Relaxed surfaces of UPt3 (P63/mmc)

Miller indices refer to the conventional cell with roughly a = 5.8 Å, c = 4.9 Å. A slab's termination, or an adsorbate's site, needn't be the most stable one. Unless it was free, the lattice is the bulk crystal's, which may come from another functional.

A (0001) slab with O added as an adsorbate (1 O, 12 Pt and 4 U atoms, net moment 4.4 μB), relaxed in RPBE with the first 8 atoms held:
17
Lattice="5.8058 0 0 -2.9029 5.028 0 0 0 22.9643" pbc="T T F"
Pt 1.477 0.852 6.546
Pt 4.329 0.852 6.546
Pt 2.903 3.323 6.546
U 0 3.352 6.517
Pt 0 1.665 8.997
U 2.903 1.676 8.978
Pt -1.461 4.196 8.997
Pt 1.461 4.196 8.997
U 0 3.352 11.429
Pt 1.454 0.839 11.469
Pt 4.352 0.839 11.469
Pt 2.903 3.349 11.469
Pt 0 1.723 13.813
Pt -1.41 4.166 13.813
Pt 1.41 4.166 13.813
U 2.903 1.676 14.227
O 2.903 1.676 16.023

A (0001) slab with CO added as an adsorbate (1 C, 1 O, 12 Pt and 4 U atoms, net moment 7 μB), relaxed in RPBE with the first 8 atoms held:
18
Lattice="5.8058 0 0 -2.9029 5.028 0 0 0 22.9643" pbc="T T F"
Pt 1.477 0.852 6.546
Pt 4.329 0.852 6.546
Pt 2.903 3.323 6.546
U 0 3.352 6.517
Pt 0 1.665 8.997
U 2.903 1.676 8.978
Pt -1.461 4.196 8.997
Pt 1.461 4.196 8.997
Pt 1.447 0.832 11.503
Pt 4.374 0.831 11.502
U 0.007 3.352 11.469
Pt 2.91 3.366 11.502
U 2.915 1.677 13.948
Pt 0.012 1.677 14.033
Pt -1.438 4.191 14.034
Pt 1.464 4.192 14.031
C 0.019 3.354 15.386
O 0.02 3.354 16.586

A (0001) slab with CO added as an adsorbate (1 C, 1 O, 12 Pt and 4 U atoms, net moment 7 μB), relaxed in RPBE with the first 8 atoms held:
18
Lattice="5.8058 0 0 -2.9029 5.028 0 0 0 22.9643" pbc="T T F"
Pt 1.477 0.852 6.546
Pt 4.329 0.852 6.546
Pt 2.903 3.323 6.546
U 0 3.352 6.517
Pt 0 1.665 8.997
U 2.903 1.676 8.978
Pt -1.461 4.196 8.997
Pt 1.461 4.196 8.997
U -0.023 3.339 11.413
Pt 1.442 0.833 11.507
Pt 4.374 0.828 11.52
Pt 2.904 3.375 11.52
Pt 1.237 4.066 13.845
U 2.852 1.646 13.989
Pt -0.121 1.547 14.051
Pt -1.624 4.149 14.051
C 0.731 0.422 15.627
O 0.581 0.336 16.795

A (0001) slab with CO added as an adsorbate (1 C, 1 O, 12 Pt and 4 U atoms, net moment 7.1 μB), relaxed in RPBE with the first 8 atoms held:
18
Lattice="5.8058 0 0 -2.9029 5.028 0 0 0 22.9643" pbc="T T F"
Pt 1.477 0.852 6.546
Pt 4.329 0.852 6.546
Pt 2.903 3.323 6.546
U 0 3.352 6.517
Pt 0 1.665 8.997
U 2.903 1.676 8.978
Pt -1.461 4.196 8.997
Pt 1.461 4.196 8.997
U 0.014 3.344 11.45
Pt 1.475 0.838 11.486
Pt 2.915 3.332 11.486
Pt 4.432 0.794 11.559
Pt -1.483 4.21 13.875
Pt 0.009 1.677 14.039
U 2.948 1.651 13.977
Pt 1.457 4.183 14.04
C 0.685 2.957 15.51
O 0.59 3.014 16.694

A (0001) slab (12 Pt and 4 U atoms, net moment 6.4 μB), relaxed in RPBE with the first 8 atoms held:
16
Lattice="5.8058 0 0 -2.9029 5.028 0 0 0 22.9643" pbc="T T F"
Pt 1.477 0.852 6.546
Pt 4.329 0.852 6.546
Pt 2.903 3.323 6.546
U 0 3.352 6.517
Pt 0 1.665 8.997
U 2.903 1.676 8.978
Pt -1.461 4.196 8.997
Pt 1.461 4.196 8.997
Pt 1.442 0.833 11.46
Pt 4.363 0.833 11.46
U 0 3.352 11.479
Pt 2.903 3.363 11.46
Pt 0 1.704 13.906
U 2.903 1.676 13.943
Pt -1.428 4.176 13.906
Pt 1.427 4.176 13.906
